Relaxed structures: P21/c La2SiO5(100) on Pnnm OsP2(010)

2 cells of La2SiO5(100) on 7 of OsP2(010), with [010] along [10-2]; the film is strained by +3.5% and −4.1% in the plane and +0.8% along its normal. The learned potential PET-MAD placed the film on the substrate, for up to three pairs of terminations. DFT then relaxed up to 6 Å on each side of the interface, with the rest of the substrate held and the rest of the film rigid, and the same atoms of each slab alone.

The interface (48 La, 120 O, 56 Os, 112 P and 24 Si atoms), relaxed in r2SCAN+rVV10:
360
Lattice="-5.8624 5.088 0 -8.7936 -10.176 0 0 0 64" pbc="T T F"
P -11.725 -5.904 7.665
P -8.794 -5.904 7.665
P -5.863 -5.904 7.665
P -8.794 -0.816 7.665
P -5.863 -0.816 7.665
P -2.932 -0.816 7.665
P -5.863 4.272 7.665
Os -10.263 -7.564 8.526
Os -7.331 -7.564 8.526
Os -10.263 -2.476 8.526
Os -7.331 -2.476 8.526
Os -4.4 -2.476 8.526
Os -7.331 2.612 8.526
Os -4.4 2.612 8.526
P -8.793 -9.301 9.153
P -11.725 -4.213 9.153
P -8.794 -4.213 9.153
P -5.862 -4.213 9.153
P -8.794 0.875 9.153
P -5.862 0.875 9.153
P -2.931 0.875 9.153
P -10.258 -6.806 10.615
P -7.326 -6.806 10.615
P -10.258 -1.718 10.615
P -7.326 -1.718 10.615
P -4.395 -1.718 10.615
P -7.326 3.37 10.615
P -4.395 3.37 10.615
Os -8.793 -10.172 11.372
Os -11.724 -5.084 11.372
Os -8.793 -5.084 11.372
Os -5.862 -5.084 11.372
Os -8.793 0.004 11.372
Os -5.862 0.004 11.372
Os -2.931 0.004 11.372
P -10.257 -8.482 12.107
P -13.188 -3.394 12.107
P -10.257 -3.394 12.107
P -7.326 -3.394 12.107
P -4.395 -3.394 12.107
P -7.326 1.694 12.107
P -4.395 1.694 12.107
P -11.725 -5.916 13.558
P -8.794 -5.916 13.558
P -5.862 -5.916 13.558
P -8.794 -0.828 13.558
P -5.862 -0.828 13.558
P -2.931 -0.828 13.558
P -5.862 4.26 13.558
Os -10.259 -7.632 14.306
Os -7.328 -7.632 14.306
Os -10.259 -2.544 14.306
Os -7.328 -2.544 14.306
Os -4.397 -2.544 14.306
Os -7.328 2.544 14.306
Os -4.397 2.544 14.306
P -8.794 -9.348 15.055
P -11.725 -4.26 15.055
P -8.794 -4.26 15.055
P -5.862 -4.26 15.055
P -8.794 0.828 15.055
P -5.862 0.828 15.055
P -2.931 0.828 15.055
P -10.259 -6.804 16.506
P -7.328 -6.804 16.506
P -10.259 -1.716 16.506
P -7.328 -1.716 16.506
P -4.397 -1.716 16.506
P -7.328 3.372 16.506
P -4.397 3.372 16.506
Os -11.725 -5.088 17.254
Os -8.794 -5.088 17.254
Os -5.862 -5.088 17.254
Os -8.794 0 17.254
Os -5.862 0 17.254
Os -2.931 0 17.254
Os 0 0 17.254
P -10.259 -8.46 18.002
P -7.328 -8.46 18.002
P -10.259 -3.372 18.002
P -7.328 -3.372 18.002
P -4.397 -3.372 18.002
P -7.328 1.716 18.002
P -4.397 1.716 18.002
P -11.725 -5.916 19.453
P -8.794 -5.916 19.453
P -5.862 -5.916 19.453
P -8.794 -0.828 19.453
P -5.862 -0.828 19.453
P -2.931 -0.828 19.453
P -5.862 4.26 19.453
Os -10.259 -7.632 20.201
Os -7.328 -7.632 20.201
Os -10.259 -2.544 20.201
Os -7.328 -2.544 20.201
Os -4.397 -2.544 20.201
Os -7.328 2.544 20.201
Os -4.397 2.544 20.201
P -8.794 -9.348 20.949
P -11.725 -4.26 20.949
P -8.794 -4.26 20.949
P -5.862 -4.26 20.949
P -8.794 0.828 20.949
P -5.862 0.828 20.949
P -2.931 0.828 20.949
P -10.259 -6.804 22.4
P -7.328 -6.804 22.4
P -10.259 -1.716 22.4
P -7.328 -1.716 22.4
P -4.397 -1.716 22.4
P -7.328 3.372 22.4
P -4.397 3.372 22.4
Os -11.725 -5.088 23.148
Os -8.794 -5.088 23.148
Os -5.862 -5.088 23.148
Os -8.794 0 23.148
Os -5.862 0 23.148
Os -2.931 0 23.148
Os 0 0 23.148
P -10.259 -8.46 23.897
P -7.328 -8.46 23.897
P -10.259 -3.372 23.897
P -7.328 -3.372 23.897
P -4.397 -3.372 23.897
P -7.328 1.716 23.897
P -4.397 1.716 23.897
P -11.734 -5.94 25.339
P -8.792 -5.928 25.336
P -5.869 -5.928 25.334
P -2.929 -0.846 25.339
P -5.845 4.245 25.329
P -8.793 -0.832 25.36
P -5.872 -0.827 25.364
Os -10.264 -7.635 26.073
Os -7.333 -7.638 26.077
Os -10.257 -2.527 26.095
Os -7.32 -2.549 26.131
Os -4.4 -2.531 26.093
Os -4.401 2.508 26.127
Os -7.311 2.551 26.084
P -8.782 -9.352 26.821
P -11.718 -4.258 26.825
P -8.801 -4.263 26.824
P -5.848 -4.267 26.825
P -8.787 0.831 26.871
P -5.862 0.819 26.89
P -2.922 0.803 26.852
P -10.266 -6.775 28.245
P -7.267 3.437 28.226
P -7.324 -6.809 28.274
P -10.275 -1.701 28.321
P -4.408 -1.681 28.285
P -4.368 3.425 28.316
P -7.336 -1.66 28.361
Os -8.78 -5.051 28.919
Os -11.739 -5.014 28.919
Os -14.59 -5.021 28.962
Os -5.899 -5.04 28.952
Os -2.913 0.019 28.988
Os -8.794 0.098 29.009
Os -5.893 0.109 29.078
P -10.204 -8.432 29.706
P -7.378 -3.448 29.716
P -4.44 -3.353 29.721
P -4.306 1.694 29.672
P -7.344 1.867 29.715
P -10.266 -3.387 29.828
P -13.126 -3.333 29.819
O -7.474 -2.955 31.289
O -4.14 2.076 31.259
O -6.149 -0.129 31.44
O -2.991 -0.313 31.643
O -8.788 -0.257 31.665
La -10.88 -1.214 31.984
La -6.398 3.834 31.976
La -8.873 -7.234 32.103
O -7.369 -5.53 32.179
La -4.753 -1.807 32.154
Si -7.435 0.286 32.388
Si -3.264 1.132 32.389
O -10.337 -5.443 32.618
Si -7.267 -3.996 32.592
O -13.09 -5.708 32.7
O -12.01 -3.212 32.836
O -7.568 1.883 32.797
O -5.672 -3.858 32.897
O -1.789 1.545 32.905
Si -11.774 -4.825 33.016
O -4.149 1.139 33.752
O -7.14 -0.41 33.871
O -8.044 -3.605 33.957
O -6.558 4.085 34.336
O -4.216 -2.168 34.422
O -10.749 -1.043 34.377
O -8.59 -7.385 34.463
O -11.725 -4.918 34.685
La -7.898 2.391 35.161
La -10.087 -9.041 35.276
La -5.604 -3.97 35.302
La -12.254 -2.675 35.313
La -4.413 3.505 35.332
La -9.524 -5.399 35.362
La -8.711 -1.654 35.398
La -5.168 -0.3 35.474
O -11.045 -7.152 36.258
O -10.108 -3.299 36.317
O -6.567 -2.053 36.342
O -5.865 1.799 36.276
O -7.053 -5.602 36.43
O -13.814 -4.322 36.438
O -2.695 -0.557 36.421
O -9.31 0.767 36.413
O -9.181 -5.635 37.89
O -9.049 -1.308 37.893
O -4.784 -0.547 37.89
O -4.653 3.78 37.893
Si -7.55 -5.52 37.988
Si -13.559 -4.759 37.99
Si -3.153 -0.432 37.988
Si -9.162 0.329 37.99
O -12.1 -4.388 38.623
O -7.386 -4.016 38.614
O -7.703 0.7 38.623
O -2.989 1.072 38.614
La -11.062 -6.804 38.782
La -9.927 -3.346 38.779
La -6.665 -1.716 38.782
La -5.53 1.742 38.779
O -8.801 -9.214 38.965
O -6.796 -6.548 38.961
O -4.404 -4.126 38.965
O -2.399 -1.46 38.961
O -10.289 -5.017 40.562
O -8.282 -2.344 40.554
O -5.892 0.071 40.562
O -3.886 2.744 40.554
La -7.156 -8.22 40.744
La -6.02 -4.763 40.741
La -2.759 -3.131 40.744
La -1.623 0.325 40.741
O -9.701 -7.549 40.915
O -5.305 -2.461 40.915
O -10.845 -2.086 40.9
O -6.448 3.002 40.9
Si -9.536 -6.044 41.535
Si -9.385 -1.714 41.531
Si -5.139 -0.956 41.535
Si -4.989 3.374 41.531
O -7.904 -5.929 41.635
O -13.897 -5.166 41.633
O -3.507 -0.841 41.635
O -9.5 -0.078 41.633
O -9.987 -5.894 43.104
O -9.181 -2.157 43.096
O -5.59 -0.806 43.104
O -4.785 2.931 43.096
O -6.073 -4.453 43.213
O -12.717 -3.147 43.217
O -1.677 0.635 43.213
O -8.321 1.941 43.217
La -7.543 -6.11 44.108
La -14.136 -4.84 44.106
La -3.146 -1.022 44.108
La -9.74 0.248 44.106
La -11.395 -7.603 44.278
La -10.666 -3.783 44.28
La -6.999 -2.515 44.278
La -6.269 1.305 44.28
O -12.085 -5.477 45.168
O -8.471 -4.171 45.173
O -7.688 -0.389 45.168
O -4.074 0.917 45.173
O -8.953 -7.816 45.283
O -4.556 -2.728 45.283
O -11.22 -1.38 45.286
O -6.823 3.708 45.286
O -11.038 -7.785 46.752
Si -9.407 -7.669 46.85
O -10.907 -3.457 46.755
O -6.641 -2.696 46.752
Si -5.01 -2.581 46.85
O -6.51 1.631 46.755
Si -11.019 -1.821 46.852
Si -6.622 3.267 46.852
O -9.244 -6.166 47.476
O -9.561 -1.449 47.484
O -4.847 -1.078 47.476
O -5.164 3.639 47.484
La -11.784 -5.496 47.641
La -8.523 -3.866 47.644
La -7.387 -0.408 47.641
La -4.126 1.222 47.644
O -8.654 -8.697 47.823
O -6.261 -6.275 47.826
O -4.257 -3.609 47.823
O -1.865 -1.188 47.826
O -12.146 -7.166 49.423
O -10.14 -4.493 49.416
O -7.75 -2.078 49.423
O -5.743 0.595 49.416
La -7.878 -6.912 49.603
La -4.617 -5.281 49.606
La -3.481 -1.824 49.603
La -0.22 -0.193 49.606
O -7.162 -4.611 49.776
O -12.702 -4.235 49.761
O -2.765 0.477 49.776
O -8.306 0.853 49.761
Si -11.243 -3.863 50.393
Si -6.996 -3.105 50.397
Si -6.846 1.225 50.393
Si -2.599 1.983 50.397
O -9.761 -8.078 50.496
O -5.364 -2.99 50.496
O -11.357 -2.228 50.495
O -6.961 2.86 50.495
O -11.037 -4.331 51.942
O -7.49 -2.963 51.946
O -6.64 0.757 51.942
O -3.093 2.125 51.946
O -7.952 -6.592 52.071
O -3.555 -1.504 52.071
O -10.152 -0.226 52.075
O -5.755 4.862 52.075
La -9.356 -8.316 52.958
La -4.959 -3.228 52.958
La -11.657 -1.866 52.954
La -7.26 3.222 52.954
La -12.52 -5.936 53.179
La -8.856 -4.664 53.179
La -8.123 -0.848 53.179
La -4.459 0.424 53.179
O -10.35 -6.436 54.081
O -6.505 -4.719 54.079
O -12.905 -3.612 54.078
O -9.657 -2.587 54.081
O -5.953 -1.348 54.081
O -2.108 0.369 54.079
O -8.508 1.476 54.078
O -5.26 2.501 54.081
O -13.045 -5.617 55.634
O -8.469 -5.134 55.639
O -8.648 -0.529 55.634
O -4.072 -0.046 55.639
Si -6.847 -4.823 55.713
Si -12.965 -3.968 55.711
Si -2.45 0.265 55.713
Si -8.568 1.12 55.711
O -8.384 -8.238 56.231
O -5.859 -5.978 56.236
O -3.988 -3.15 56.231
O -1.462 -0.89 56.236
La -10.068 -6.592 56.348
La -9.854 -2.328 56.345
La -5.671 -1.504 56.348
La -5.457 2.76 56.345
O -11.52 -3.825 56.458
O -6.912 -3.368 56.455
O -7.123 1.263 56.458
O -2.516 1.72 56.455

The strained slab of P21/c La2SiO5(100) alone (48 La, 120 O and 24 Si atoms), relaxed in r2SCAN+rVV10:
192
Lattice="-5.8624 5.088 0 -8.7936 -10.176 0 0 0 38.4" pbc="T T F"
O -7.602 -5.218 6.896
O -13.265 -4.759 6.896
O -3.206 -0.13 6.896
O -8.869 0.329 6.896
La -8.856 -7.085 7.07
O -10.541 -5.44 7.133
O -8.674 -2.619 7.111
La -4.459 -1.997 7.071
La -10.538 -1.178 7.069
O -6.145 -0.352 7.133
O -4.277 2.469 7.113
La -6.141 3.911 7.069
Si -11.827 -4.632 7.667
Si -7.692 -3.772 7.659
Si -7.43 0.457 7.666
Si -3.295 1.316 7.659
O -10.463 -8.56 7.757
O -6.066 -3.472 7.756
O -11.768 -2.979 7.761
O -7.372 2.109 7.76
O -8.59 -7.261 9.332
O -11.893 -5.002 9.297
O -8.053 -3.882 9.289
O -4.193 -2.173 9.332
O -10.753 -0.933 9.33
O -7.496 0.086 9.297
O -3.656 1.206 9.289
O -6.356 4.155 9.33
La -10.089 -9.028 10.207
La -5.693 -3.94 10.207
La -12.284 -2.671 10.211
La -7.887 2.417 10.211
La -9.581 -5.374 10.436
La -8.749 -1.644 10.443
La -5.184 -0.286 10.436
La -4.352 3.444 10.444
O -10.984 -7.108 11.312
O -10.259 -3.287 11.309
O -6.587 -2.02 11.311
O -5.862 1.801 11.309
O -7.055 -5.633 11.443
O -13.763 -4.271 11.443
O -2.658 -0.545 11.443
O -9.366 0.817 11.443
O -9.181 -5.611 12.899
O -9.049 -1.284 12.902
O -4.784 -0.523 12.899
O -4.653 3.804 12.902
Si -7.55 -5.495 12.998
Si -13.559 -4.735 12.999
Si -3.153 -0.407 12.998
Si -9.162 0.353 12.999
O -12.1 -4.363 13.632
O -7.386 -3.992 13.623
O -7.703 0.725 13.632
O -2.989 1.096 13.623
La -11.062 -6.78 13.791
La -9.927 -3.322 13.788
La -6.665 -1.692 13.791
La -5.53 1.766 13.788
O -8.801 -9.19 13.974
O -6.796 -6.524 13.97
O -4.404 -4.102 13.974
O -2.399 -1.435 13.97
O -10.289 -4.993 15.571
O -8.282 -2.319 15.563
O -5.892 0.095 15.571
O -3.886 2.769 15.563
La -7.156 -8.195 15.753
La -6.02 -4.738 15.751
La -2.759 -3.107 15.753
La -1.623 0.35 15.751
O -9.702 -7.525 15.924
O -5.305 -2.437 15.924
O -10.845 -2.062 15.909
O -6.448 3.026 15.909
Si -9.536 -6.019 16.545
Si -9.385 -1.69 16.541
Si -5.139 -0.931 16.545
Si -4.989 3.398 16.541
O -7.904 -5.904 16.644
O -13.897 -5.142 16.642
O -3.507 -0.816 16.644
O -9.5 -0.054 16.642
O -9.987 -5.869 18.113
O -9.181 -2.133 18.105
O -5.59 -0.781 18.113
O -4.785 2.955 18.105
O -6.073 -4.428 18.222
O -12.717 -3.122 18.226
O -1.677 0.66 18.222
O -8.321 1.966 18.226
La -7.543 -6.085 19.118
La -14.136 -4.816 19.115
La -3.146 -0.997 19.118
La -9.74 0.272 19.115
La -11.395 -7.578 19.287
La -10.666 -3.759 19.29
La -6.999 -2.49 19.287
La -6.269 1.329 19.29
O -12.085 -5.452 20.177
O -8.471 -4.146 20.183
O -7.688 -0.364 20.177
O -4.074 0.942 20.183
O -8.953 -7.792 20.292
O -4.556 -2.704 20.292
O -11.22 -1.356 20.295
O -6.823 3.732 20.295
O -11.038 -7.76 21.761
O -10.907 -3.433 21.764
O -6.641 -2.672 21.761
O -6.51 1.655 21.764
Si -9.407 -7.645 21.859
Si -5.01 -2.557 21.859
Si -11.019 -1.796 21.861
Si -6.622 3.292 21.861
O -9.244 -6.141 22.485
O -9.561 -1.425 22.494
O -4.847 -1.053 22.485
O -5.164 3.663 22.494
La -11.784 -5.471 22.65
La -7.387 -0.383 22.65
La -8.523 -3.841 22.653
La -4.126 1.247 22.653
O -8.654 -8.673 22.832
O -6.261 -6.251 22.835
O -4.257 -3.585 22.832
O -1.865 -1.163 22.835
O -12.146 -7.142 24.432
O -10.14 -4.469 24.425
O -7.75 -2.054 24.432
O -5.743 0.619 24.425
La -7.878 -6.888 24.612
La -4.617 -5.256 24.615
La -3.481 -1.8 24.612
La -0.22 -0.168 24.615
O -7.162 -4.586 24.785
O -12.702 -4.211 24.771
O -2.765 0.502 24.785
O -8.306 0.877 24.771
Si -11.243 -3.839 25.402
Si -6.996 -3.081 25.406
Si -6.846 1.249 25.402
Si -2.599 2.007 25.406
O -9.761 -8.054 25.506
O -5.364 -2.966 25.506
O -11.357 -2.203 25.504
O -6.961 2.885 25.504
O -11.037 -4.307 26.952
O -7.49 -2.939 26.955
O -6.64 0.781 26.952
O -3.093 2.149 26.955
O -7.952 -6.568 27.08
O -3.555 -1.48 27.08
O -10.152 -0.201 27.084
O -5.755 4.887 27.084
La -9.356 -8.292 27.967
La -4.959 -3.204 27.967
La -11.657 -1.841 27.963
La -7.26 3.247 27.963
La -12.52 -5.911 28.188
La -8.856 -4.64 28.188
La -8.123 -0.823 28.188
La -4.459 0.448 28.188
O -10.35 -6.412 29.091
O -6.505 -4.694 29.088
O -12.905 -3.588 29.087
O -9.657 -2.562 29.09
O -5.953 -1.323 29.091
O -2.108 0.394 29.088
O -8.508 1.5 29.087
O -5.26 2.526 29.09
O -13.045 -5.593 30.643
O -8.469 -5.109 30.648
O -8.648 -0.505 30.643
O -4.072 -0.021 30.648
Si -6.847 -4.799 30.722
Si -12.965 -3.944 30.72
Si -2.45 0.289 30.722
Si -8.568 1.144 30.72
O -8.384 -8.213 31.241
O -5.859 -5.954 31.245
O -3.988 -3.125 31.241
O -1.462 -0.865 31.245
La -10.068 -6.568 31.357
La -9.854 -2.303 31.354
La -5.671 -1.48 31.357
La -5.457 2.785 31.354
O -11.52 -3.801 31.467
O -6.912 -3.343 31.464
O -7.123 1.287 31.467
O -2.515 1.745 31.464
